Relaxed surfaces of NaPd3P5As (C2/c)

Miller indices refer to the conventional cell with roughly a = 40.2 Å, b = 5.9 Å, c = 5.9 Å, beta = 97.2°. A slab's termination, or an adsorbate's site, needn't be the most stable one. Unless it was free, the lattice is the bulk crystal's, which may come from another functional.

A (310) slab (8 As, 8 Na, 40 P and 24 Pd atoms), relaxed in r2SCAN:
80
Lattice="5.9451 0 0 -2.4842 21.8486 0 0 0 25.2744" pbc="T T F"
Na 3.602 3.675 7.188
As 1.446 5.774 7.327
P 1.608 9.912 7.724
P 2.492 13.286 7.687
As 5.167 0.615 7.969
Pd 3.531 19.853 8.068
Pd -1.357 12.665 8.286
Pd 5.15 6.133 8.42
P 0.958 11.878 8.464
P 1.722 15.178 8.462
P 1.385 19.353 8.515
Na 0.558 3.367 8.737
P 3.771 9.57 8.901
Pd 1.455 0.146 9.054
P 2.85 6.216 9.081
Pd -0.394 15.217 9.308
Pd 0.284 8.872 9.441
P 1.198 21.338 9.4
P -1.488 18.706 9.826
P 2.433 8.198 10.033
P 3.623 11.483 9.95
P 3.272 15.457 10.006
Pd 0.739 18.091 10.4
P -0.132 5.671 10.529
Pd 1.436 11.54 10.768
P -1.773 20.654 10.822
Pd 2.071 5.003 10.944
P 2.936 17.452 10.922
Na 2.783 1.735 11.002
Na 5.693 1.514 11.092
As 4.315 4.144 11.337
P -0.554 7.692 11.34
P 0.349 14.794 11.392
P -0.786 11.522 11.516
Pd 1.949 20.806 11.589
Pd 2.555 14.167 11.882
Pd 3.188 7.664 12.205
P -0.004 16.805 12.251
P -1.186 13.527 12.361
As -0.283 20.984 12.53
As 1.26 3.516 12.744
P 2.163 10.973 12.913
P 0.981 7.696 13.023
Pd 3.734 16.836 13.069
Pd 4.367 10.333 13.393
Pd 4.973 3.694 13.686
P 1.763 12.979 13.758
P 0.628 9.707 13.882
P 1.531 16.809 13.934
As 2.607 20.356 13.937
Na 3.713 1.138 14.182
Na 0.678 0.917 14.272
Pd -1.094 19.498 14.331
P 3.986 7.049 14.352
P 2.75 3.846 14.452
Pd -0.46 12.96 14.507
P 1.108 18.829 14.746
Pd 0.238 6.41 14.875
P -1.456 16.303 15.241
P 3.65 9.044 15.269
P 3.299 13.018 15.324
P 2.465 5.794 15.448
Pd 0.693 15.629 15.833
P -0.221 3.162 15.875
Pd 1.371 9.284 15.967
Pd 2.006 2.506 16.22
P -1.873 18.285 16.194
P 3.151 14.93 16.374
Na 0.419 21.134 16.538
P -0.408 5.147 16.759
P -0.745 9.323 16.813
P 0.018 12.623 16.81
Pd 1.772 18.368 16.855
Pd 2.334 11.836 16.989
Pd 3.391 4.647 17.206
As 4.239 2.037 17.305
P 4.43 11.215 17.587
P -0.632 14.589 17.551
As -0.469 18.727 17.948
Na 3.32 20.825 18.087

A (010) slab (16 As, 16 Na, 80 P and 48 Pd atoms), relaxed in r2SCAN with the first 68 atoms held:
160
Lattice="5.9451 0 0 0.9768 39.9359 0 0 0 28.1362" pbc="T T F"
P 2.771 13.076 11.841
P 1.178 26.86 11.841
P 5.796 1.815 11.858
P 5.466 4.005 11.858
As 2.177 7.883 11.853
P 2.429 15.258 11.859
P 5.118 18.873 11.858
P 4.776 21.063 11.858
P 1.521 24.678 11.859
As 1.772 32.053 11.853
P 4.429 35.931 11.858
P 4.098 38.121 11.858
Na 3.663 10.385 12.456
Na 6.232 29.551 12.456
Na 0.69 10.385 12.724
Na 3.259 29.551 12.724
P 2.824 1.815 13.322
P 2.493 4.005 13.322
As 5.15 7.883 13.327
P 5.744 13.076 13.34
P 5.401 15.258 13.322
P 2.146 18.873 13.322
P 1.804 21.063 13.322
P 4.493 24.678 13.322
P 4.151 26.86 13.34
As 4.744 32.053 13.327
P 1.456 35.931 13.322
P 1.125 38.121 13.322
Pd 2.004 12.664 14.017
Pd 1.946 27.272 14.017
Pd 5.042 1.453 14.067
Pd 0.28 4.358 14.069
Pd 1.457 7.304 14.12
Pd 3.181 15.61 14.067
Pd 4.364 18.515 14.069
Pd 5.53 21.421 14.069
Pd 0.769 24.326 14.067
Pd 2.492 32.632 14.12
Pd 3.669 35.578 14.069
Pd 4.853 38.483 14.067
P 1.315 1.095 14.814
P 4.005 4.71 14.815
P 3.662 6.892 14.797
As 4.256 12.085 14.809
P 0.968 15.963 14.814
P 0.637 18.153 14.814
P 3.312 21.783 14.814
P 2.982 23.973 14.814
As 5.638 27.851 14.809
P 6.232 33.044 14.797
P 5.89 35.226 14.815
P 2.634 38.841 14.814
Na 2.771 9.583 15.412
Na 1.179 30.353 15.412
Na 5.743 9.583 15.68
Na 4.151 30.353 15.68
P 4.288 1.095 16.278
P 1.032 4.71 16.278
P 0.69 6.892 16.296
As 1.283 12.085 16.283
P 3.94 15.963 16.278
P 3.61 18.153 16.278
P 6.285 21.783 16.278
P 5.954 23.973 16.278
As 2.666 27.851 16.283
P 3.26 33.044 16.296
P 2.917 35.226 16.278
P 5.607 38.841 16.278
P 2.348 3.98 7.536
As 5.005 8.063 7.466
As 4.89 31.873 7.466
P 1.601 35.956 7.536
P 2.938 1.886 7.555
P 1.011 38.05 7.555
Pd 0.236 4.285 8.336
Pd 1.3 7.311 8.319
Na 2.84 10.068 8.259
Na 1.11 29.868 8.259
Pd 2.649 32.625 8.319
Pd 3.714 35.651 8.336
Pd 5.05 1.593 8.36
Pd 4.844 38.343 8.36
P 1.355 1.099 8.883
P 3.926 4.752 8.886
P 3.589 6.943 8.879
P 6.306 32.993 8.879
P 5.969 35.184 8.886
P 2.595 38.837 8.883
Na 5.891 9.656 9.75
Na 4.003 30.28 9.75
As 1.387 12.192 10.213
As 2.562 27.744 10.213
P 4.264 1.089 10.416
P 1.054 4.706 10.396
P 0.653 6.894 10.433
P 3.297 33.042 10.433
P 2.895 35.229 10.396
P 5.631 38.846 10.416
P 4.009 15.97 10.461
P 3.53 18.098 10.493
P 6.365 21.838 10.493
P 5.885 23.965 10.461
Pd 2.057 1.454 11.134
Pd 3.255 4.352 11.133
Pd 4.393 7.297 11.07
Pd 5.502 32.639 11.07
Pd 6.639 35.584 11.133
Pd 1.892 38.482 11.134
Pd 5.05 12.691 11.21
Pd 6.142 15.651 11.238
Pd 3.753 24.285 11.238
Pd 4.845 27.245 11.21
Pd 1.395 18.38 11.27
Pd 2.554 21.556 11.27
Pd 2.066 1.588 16.866
Pd 3.264 4.317 16.898
Pd 4.356 7.277 16.926
Pd 5.538 32.659 16.926
Pd 6.63 35.619 16.898
Pd 1.884 38.348 16.866
Pd 6.151 15.616 17.003
Pd 1.404 18.514 17.002
Pd 2.546 21.422 17.002
Pd 3.744 24.32 17.003
Pd 5.014 12.671 17.066
Pd 4.881 27.265 17.066
P 5.876 1.87 17.644
P 4.018 38.066 17.644
P 5.397 3.998 17.675
P 2.808 13.074 17.704
P 2.407 15.261 17.741
P 5.143 18.878 17.72
P 4.752 21.057 17.72
P 1.543 24.674 17.741
P 1.141 26.861 17.704
P 4.498 35.938 17.675
As 2.074 7.776 17.923
As 1.875 32.16 17.923
Na 3.515 10.312 18.386
Na 6.38 29.624 18.386
P 5.48 15.216 19.25
P 4.414 24.72 19.25
P 5.817 13.025 19.257
P 2.106 18.869 19.253
P 1.843 21.067 19.253
P 4.077 26.911 19.257
Pd 2.161 12.657 19.817
Pd 3.225 15.683 19.8
Pd 4.356 18.375 19.776
Pd 5.539 21.561 19.776
Pd 0.724 24.253 19.8
Pd 1.788 27.279 19.817
Na 0.621 9.9 19.877
Na 3.328 30.036 19.877
P 1.113 15.988 20.601
P 0.523 18.082 20.581
P 3.426 21.854 20.581
P 2.837 23.948 20.601
As 4.401 11.905 20.67
As 5.493 28.031 20.67

A (021) slab (16 As, 16 Na, 80 P and 48 Pd atoms), relaxed in r2SCAN with the first 70 atoms held:
160
Lattice="13.2789 0 0 4.4151 19.9986 0 0 0 25.4351" pbc="T T F"
Na 7.288 10.725 10.635
P 6.151 2.146 10.707
P 9.464 2.145 10.695
P 5.855 4.341 10.733
P 9.168 4.34 10.721
As 11.409 12.438 10.819
As 14.727 12.438 10.816
Pd 3.541 4.71 11.03
Na 13.128 9.946 11.076
Pd 9.039 13.032 11.081
Pd 15.153 18.892 11.074
P 1.22 5.08 11.331
P 11.186 5.08 11.344
P 10.871 7.267 11.36
P 14.201 7.268 11.378
P 3.434 13.463 11.414
P 6.763 13.464 11.433
P 6.449 15.65 11.448
P 16.414 15.651 11.461
Pd 2.482 1.839 11.718
Pd 8.596 7.699 11.712
Na 4.506 10.784 11.716
Pd 14.094 16.02 11.763
As 2.908 8.293 11.976
As 6.226 8.293 11.973
P 8.466 16.391 12.072
P 11.78 16.39 12.059
P 8.17 18.586 12.097
P 11.484 18.585 12.085
Na 10.347 10.006 12.157
Pd 7.519 4.784 12.353
Pd 5.853 18.965 12.397
Pd 13.063 13.11 12.494
P 8.778 1.537 12.739
P 12.091 1.536 12.727
P 13.499 19.341 12.709
P 16.812 19.34 12.696
Pd 12.528 7.767 12.941
Pd 6.459 1.912 13.038
Pd 4.792 16.093 13.082
P 0.827 2.292 13.35
P 4.141 2.291 13.338
Na 15.243 10.871 13.278
P 3.845 4.486 13.363
P 13.81 4.487 13.376
As 6.085 12.584 13.462
As 9.403 12.584 13.459
Pd 11.496 4.857 13.672
Na 7.805 10.092 13.719
Pd 3.716 13.178 13.723
Pd 9.83 19.038 13.717
P 5.863 5.227 13.987
P 9.176 5.226 13.974
P 5.548 7.413 14.002
P 8.877 7.414 14.021
P 11.39 13.609 14.057
P 14.719 13.61 14.075
P 11.091 15.797 14.104
P 14.404 15.797 14.091
Pd 10.437 1.985 14.361
Pd 3.272 7.845 14.355
Na 12.462 10.931 14.359
Pd 8.771 16.167 14.406
As 10.863 8.439 14.619
As 14.182 8.439 14.616
P 6.456 16.536 14.702
P 16.422 16.537 14.715
P 6.161 18.731 14.728
P 16.126 18.732 14.74
Na 5.024 10.152 14.8
Na 6.515 9.44 7.333
Na 13.127 10.07 7.52
P 9.679 0.973 7.753
P 14.898 18.939 7.756
P 11.528 2.133 8.041
P 1.015 4.268 8.012
As 6.68 12.388 7.98
P 1.851 2.225 8.057
P 10.986 4.224 8.088
As 3.405 12.981 8.077
Pd 10.099 6.465 8.344
Pd 15.464 15.096 8.302
Pd 4.011 3.068 8.505
Pd 8.688 4.217 8.517
Pd 14.309 12.616 8.487
P 6.369 4.714 8.641
P 6.21 6.925 8.612
P 2.905 5.077 8.714
P 2.846 7.207 8.687
Na 9.913 10.88 8.701
P 12.073 13.175 8.716
P 11.753 15.364 8.731
P 8.548 13.472 8.788
P 8.377 15.629 8.866
Pd 7.318 18.056 8.95
Pd 13.894 7.548 9.14
Pd 7.935 1.44 9.237
As 8.3 7.866 9.23
As 11.487 8.21 9.232
Na 2.85 10.077 9.171
Pd 6.055 15.679 9.215
P 13.719 16.115 9.438
P 3.791 16.249 9.388
P 13.544 18.321 9.403
P 16.71 18.475 9.418
Pd 12.744 4.612 9.723
Pd 5.097 12.951 9.84
Pd 11.232 18.822 9.825
P 0.928 1.4 9.981
P 5.575 19.176 9.971
P 8.94 19.218 10.034
P 4.175 1.413 10.134
Pd 4.588 7.601 10.241
Pd 11.858 1.792 10.374
Pd 10.121 15.86 10.47
Pd 2.19 5.017 14.965
Pd 13.732 19.085 15.061
Pd 7.723 13.275 15.194
P 8.137 19.463 15.301
P 3.371 1.659 15.401
P 6.737 1.7 15.464
P 11.383 19.477 15.454
Pd 1.079 2.055 15.61
Pd 7.214 7.926 15.595
Pd 12.846 16.264 15.712
P 8.88 2.401 16.017
P 12.047 2.556 16.032
P 8.521 4.628 16.048
P 11.871 4.762 15.997
Pd 6.256 5.198 16.22
As 14.103 12.667 16.203
As 4.011 13.011 16.205
Pd 4.377 19.437 16.198
Na 9.462 10.8 16.264
Pd 11.697 13.329 16.295
Pd 4.993 2.821 16.485
P 3.934 5.248 16.569
P 3.763 7.405 16.647
P 13.838 5.512 16.704
P 13.517 7.702 16.719
Na 2.398 9.997 16.734
P 9.465 13.67 16.748
P 9.407 15.8 16.722
P 6.101 13.952 16.823
P 5.943 16.163 16.794
Pd 11.281 8.261 16.948
Pd 16.902 16.66 16.918
Pd 8.301 17.809 16.931
Pd 10.126 5.781 17.133
Pd 15.491 14.411 17.091
P 14.604 16.653 17.347
As 8.907 7.896 17.358
P 11.297 16.609 17.423
P 10.461 18.652 17.378
P 14.063 18.744 17.394
As 5.631 8.488 17.455
P 10.692 1.938 17.679
P 15.912 19.904 17.682
Na 12.463 10.807 17.915
Na 5.796 11.437 18.102

A (110) slab (8 As, 8 Na, 40 P and 24 Pd atoms), relaxed in r2SCAN with the first 32 atoms held:
80
Lattice="5.9451 0 0 -2.4842 20.1856 0 0 0 26.2415" pbc="T T F"
Pd 3.181 13.927 11.019
P 1.804 19.43 11.081
As 4.256 10.331 11.237
Pd -1.581 16.801 11.447
Na 2.771 7.768 11.467
P 1.032 2.821 11.61
Na -0.202 7.729 11.733
P 0.968 14.166 11.81
P 0.69 4.977 11.947
Pd -0.415 19.674 11.872
P 0.637 16.333 12.131
Pd 3.253 2.363 12.296
Pd 4.43 5.285 12.677
As 1.283 10.115 12.696
P 3.312 19.924 12.662
P 5.466 1.905 12.983
P 3.94 13.952 13.258
As 2.177 5.741 13.546
Pd -0.969 10.572 13.564
P 3.61 16.119 13.579
Pd 0.208 13.494 13.946
P 0.34 19.709 14.111
P 2.771 10.88 14.294
P 2.493 1.69 14.431
Pd 1.392 16.368 14.369
Na 3.663 8.128 14.509
P 2.429 13.036 14.631
Na 0.69 8.089 14.774
Pd 2.558 19.242 14.795
As 5.15 5.525 15.004
Pd 0.28 1.93 15.222
P -0.827 16.613 15.161
P 4.115 14.821 7.528
Na 1.315 9.345 7.798
P 3.514 16.906 7.818
Pd -0.882 11.883 7.9
As 2.87 6.73 7.987
P 2.816 11.705 8.289
Pd 0.299 14.441 8.321
P 2.929 0.415 8.362
P 2.346 2.509 8.63
Na 4.257 9.113 8.679
P 2.554 13.827 8.743
Pd 1.389 17.092 8.669
As 5.091 5.945 8.832
Pd 5.061 0.038 9.124
P -0.871 17.468 9.28
Pd 0.224 2.737 9.49
P -1.119 19.649 9.599
Pd 1.513 5.824 9.841
P -0.15 11.52 9.99
P 3.9 2.978 10.128
P -0.55 13.676 10.295
P 3.665 5.152 10.447
Pd 2.035 10.976 10.458
P 2.167 17.255 10.789
P -1.19 18.788 15.452
Pd 1.426 4.881 15.783
P -0.204 10.704 15.795
P 4.011 2.181 15.946
P -0.439 12.879 16.113
P 3.611 4.336 16.252
Pd 1.948 10.033 16.4
P 2.096 16.393 16.642
Pd 3.237 13.12 16.752
P 1.848 18.574 16.962
Pd -1.6 15.819 17.117
As 4.315 9.912 17.409
P 0.907 2.03 17.499
Na -0.796 6.744 17.563
P 1.115 13.348 17.612
Pd -0.413 18.951 17.572
Pd 3.162 1.416 17.921
P 0.532 15.441 17.88
P 0.645 4.152 17.952
Pd 4.343 3.974 18.341
As 0.591 9.127 18.254
Na 2.146 6.512 18.444
P 3.408 19.136 18.423
P 5.291 1.036 18.714
